Relaxed point defects in SbBeLi (P63mc)

Each is one defect in a periodic cell, named by the atoms that it adds and removes. Nearby atoms may have rearranged, and its site needn't be the most stable one. Unless it was free, the lattice is the bulk crystal's, which may come from another functional.

One interstitial H atom (Be28HLi28Sb28, charge +1), loosely relaxed in r2SCAN:
85
Lattice="-8.3217 -7.2068 0 -10.4021 3.6034 0 0 0 -13.5541" pbc="T T T"
Sb -10.398 -3.593 -13.551
Sb -6.254 -3.591 -13.551
Sb -14.572 -3.587 -13.548
Sb -12.48 0.019 -13.545
Sb -8.318 0.026 -13.545
Sb -4.152 0.007 -13.546
H -8.273 -7.02 -12.111
Li -10.357 -6.02 -11.861
Li -16.691 -2.417 -11.856
Li -12.486 -2.394 -11.875
Li -8.326 -2.386 -11.876
Li -4.168 -2.399 -11.876
Li -10.403 1.236 -11.854
Li -6.236 1.21 -11.875
Be -14.564 -3.589 -10.979
Be -10.418 -3.603 -10.98
Be -6.238 -3.602 -10.977
Be -12.48 -0.007 -10.978
Be -8.327 -0.003 -10.976
Be -4.164 0.012 -10.98
Be -8.323 -7.196 -10.563
Sb -12.485 -4.795 -10.181
Sb -14.566 -1.186 -10.181
Sb -10.401 -1.19 -10.184
Sb -6.24 -1.188 -10.182
Sb -2.103 -1.204 -10.156
Sb -8.299 2.402 -10.152
Sb -8.326 -4.748 -10.133
Li -12.482 -2.383 -8.561
Li -10.411 -5.979 -8.526
Li -16.635 -2.375 -8.527
Li -8.322 -2.354 -8.51
Li -4.171 -2.391 -8.521
Li -10.4 1.207 -8.525
Li -6.225 1.215 -8.523
Be -12.481 -4.773 -7.617
Be -8.323 -4.762 -7.587
Be -14.559 -1.176 -7.618
Be -10.406 -1.174 -7.615
Be -6.238 -1.172 -7.616
Be -2.084 -1.179 -7.597
Be -8.314 2.427 -7.595
Sb -8.322 -7.188 -6.767
Sb -14.558 -3.587 -6.772
Sb -10.407 -3.581 -6.769
Sb -6.239 -3.585 -6.77
Sb -12.482 0.012 -6.77
Sb -8.323 0.016 -6.77
Sb -4.159 0.017 -6.773
Li -12.477 -4.785 -5.113
Li -8.321 -4.773 -5.099
Li -14.557 -1.187 -5.115
Li -10.402 -1.185 -5.108
Li -6.238 -1.182 -5.111
Li -2.081 -1.193 -5.102
Li -8.306 2.417 -5.102
Be -8.312 -7.177 -4.218
Be -14.544 -3.582 -4.208
Be -10.399 -3.566 -4.201
Be -6.238 -3.57 -4.212
Be -12.486 0.021 -4.203
Be -8.31 0.027 -4.207
Be -4.155 0.019 -4.211
Sb -10.398 -5.989 -3.428
Sb -16.631 -2.383 -3.434
Sb -12.478 -2.387 -3.401
Sb -8.32 -2.374 -3.409
Sb -4.171 -2.398 -3.411
Sb -10.398 1.217 -3.417
Sb -6.224 1.204 -3.414
Li -2.176 -1.246 -1.857
Li -8.22 2.362 -1.85
Li -12.503 -4.778 -1.801
Li -8.315 -4.69 -1.846
Li -14.53 -1.18 -1.798
Li -10.403 -1.218 -1.794
Li -6.239 -1.191 -1.776
Be -10.444 -5.979 -0.887
Be -16.606 -2.372 -0.898
Be -10.403 1.162 -0.867
Be -12.485 -2.399 -0.835
Be -8.326 -2.38 -0.835
Be -4.175 -2.408 -0.837
Be -6.227 1.202 -0.836
Sb -8.323 -7.189 -0.396

One interstitial H atom (Be28HLi28Sb28, charge -1), loosely relaxed in r2SCAN:
85
Lattice="-8.3217 -7.2068 0 -10.4021 3.6034 0 0 0 -13.5541" pbc="T T T"
Sb -8.316 -7.192 -13.548
Sb -10.401 -3.594 -13.545
Sb -6.239 -3.593 -13.547
Sb -12.484 0.004 -13.548
Sb -8.323 0.014 -13.547
Sb -4.165 0.013 -13.548
Li -10.377 -6.021 -11.869
Li -8.321 -2.388 -11.868
Li -4.166 -2.379 -11.881
Li -10.428 1.192 -11.869
Li -16.505 -2.463 -11.835
Li -12.608 -2.487 -11.824
Li -6.248 1.365 -11.843
Be -10.369 -3.623 -10.988
Be -6.248 -3.575 -10.986
Be -12.474 -0.002 -10.989
Be -8.351 -0.007 -10.989
Be -4.162 -0.017 -10.99
Be -0.007 0.002 -10.991
Be -14.566 -3.608 -10.428
Sb -12.358 -4.874 -10.168
Sb -8.277 -4.799 -10.181
Sb -10.425 -1.232 -10.178
Sb -2.076 -1.205 -10.182
Sb -14.567 -1.074 -10.163
Sb -6.263 -1.147 -10.182
Sb -8.443 2.35 -10.163
H -14.553 -3.626 -9.062
Li -6.242 1.521 -8.652
Li -16.441 -2.515 -8.611
Li -12.704 -2.533 -8.61
Li -8.316 -2.388 -8.559
Li -10.325 -6.018 -8.548
Li -4.193 -2.329 -8.545
Li -10.443 1.152 -8.532
Be -12.408 -4.832 -7.575
Be -8.27 -4.797 -7.627
Be -10.435 -1.227 -7.626
Be -2.079 -1.193 -7.608
Be -14.567 -1.109 -7.578
Be -6.257 -1.117 -7.632
Be -8.392 2.379 -7.569
Sb -10.378 -3.616 -6.765
Sb -6.242 -3.568 -6.768
Sb -12.48 0.001 -6.761
Sb -8.345 -0.004 -6.763
Sb -4.156 0.002 -6.76
Sb -0.01 0 -6.756
Sb -14.565 -3.603 -6.706
Li -12.475 -4.794 -5.078
Li -8.307 -4.797 -5.111
Li -14.561 -1.2 -5.084
Li -10.4 -1.207 -5.113
Li -6.244 -1.186 -5.117
Li -2.078 -1.2 -5.097
Li -8.318 2.405 -5.072
Be -8.324 -7.187 -4.199
Be -14.556 -3.591 -4.171
Be -10.382 -3.591 -4.203
Be -6.238 -3.575 -4.207
Be -12.469 0.016 -4.201
Be -8.324 0.005 -4.202
Be -4.153 0.007 -4.2
Sb -10.401 -6.003 -3.396
Sb -16.652 -2.387 -3.404
Sb -12.464 -2.397 -3.402
Sb -8.316 -2.4 -3.393
Sb -4.155 -2.403 -3.399
Sb -10.399 1.205 -3.396
Sb -6.24 1.188 -3.401
Li -12.501 -4.79 -1.777
Li -8.318 -4.803 -1.76
Li -14.556 -1.222 -1.784
Li -10.399 -1.199 -1.758
Li -6.236 -1.197 -1.751
Li -2.076 -1.197 -1.756
Li -8.298 2.419 -1.783
Be -10.406 -6.004 -0.836
Be -16.639 -2.403 -0.837
Be -12.487 -2.407 -0.831
Be -8.322 -2.404 -0.833
Be -4.161 -2.408 -0.84
Be -10.401 1.203 -0.837
Be -6.246 1.206 -0.835
Sb -14.563 -3.59 -0.032

One interstitial H atom (Be28HLi28Sb28, atomic moments summing to 0.5 μB), loosely relaxed in r2SCAN:
85
Lattice="-8.3217 -7.2068 0 -10.4021 3.6034 0 0 0 -13.5541" pbc="T T T"
Sb -12.47 0.033 -13.551
Sb -4.14 0.021 -13.551
Sb -14.581 -3.577 -13.548
Li -10.126 -6.148 -11.902
Li -16.918 -2.544 -11.899
Li -12.486 -2.388 -11.87
Li -8.326 -2.385 -11.876
Li -4.167 -2.393 -11.874
Li -6.234 1.216 -11.873
Li -10.4 1.508 -11.893
H -8.312 -7.193 -11.829
Be -14.583 -3.576 -10.985
Be -10.414 -3.624 -10.989
Be -6.237 -3.623 -10.991
Be -12.459 0.013 -10.987
Be -8.346 0.013 -10.989
Be -4.143 0.026 -10.989
Be -0.002 0.001 -10.445
Sb -12.48 -4.792 -10.194
Sb -14.568 -1.186 -10.195
Sb -10.401 -1.18 -10.196
Sb -6.241 -1.185 -10.195
Sb -8.325 -4.728 -10.098
Sb -2.132 -1.215 -10.091
Sb -8.268 2.392 -10.091
Li -12.482 -2.38 -8.588
Li -10.397 -5.989 -8.542
Li -16.649 -2.387 -8.544
Li -8.325 -2.351 -8.531
Li -4.182 -2.396 -8.526
Li -10.402 1.229 -8.542
Li -6.212 1.213 -8.529
Be -12.475 -4.77 -7.629
Be -8.322 -4.745 -7.575
Be -14.561 -1.18 -7.63
Be -10.409 -1.169 -7.631
Be -6.239 -1.172 -7.631
Be -2.105 -1.19 -7.57
Be -8.294 2.414 -7.57
Sb -8.323 -7.191 -6.752
Sb -14.549 -3.589 -6.769
Sb -10.41 -3.575 -6.772
Sb -6.234 -3.582 -6.773
Sb -12.49 0.003 -6.77
Sb -8.319 0.005 -6.773
Sb -4.17 0.018 -6.771
Li -12.48 -4.779 -5.116
Li -8.319 -4.778 -5.093
Li -14.55 -1.187 -5.118
Li -10.402 -1.186 -5.119
Li -6.237 -1.186 -5.116
Li -2.081 -1.191 -5.088
Li -8.307 2.418 -5.09
Be -8.314 -7.18 -4.206
Be -14.536 -3.575 -4.216
Be -10.406 -3.56 -4.216
Be -6.227 -3.566 -4.224
Be -12.484 0.011 -4.217
Be -8.307 0.013 -4.224
Be -4.169 0.028 -4.225
Sb -10.422 -5.977 -3.454
Sb -16.612 -2.372 -3.453
Sb -12.477 -2.386 -3.391
Sb -8.318 -2.379 -3.411
Sb -4.164 -2.393 -3.412
Sb -10.394 1.187 -3.449
Sb -6.232 1.207 -3.41
Li -8.315 -4.72 -1.865
Li -2.134 -1.22 -1.877
Li -8.257 2.386 -1.868
Li -12.501 -4.781 -1.779
Li -14.538 -1.175 -1.78
Li -10.398 -1.207 -1.772
Li -6.238 -1.187 -1.756
Be -10.433 -5.979 -0.909
Be -16.616 -2.372 -0.909
Be -10.404 1.183 -0.906
Be -12.485 -2.392 -0.826
Be -8.324 -2.386 -0.837
Be -4.162 -2.394 -0.839
Be -6.236 1.211 -0.834
Sb -8.323 -7.183 -0.453
Sb -10.398 -3.596 0
Sb -6.249 -3.595 -0.002
Sb -8.328 0.038 0
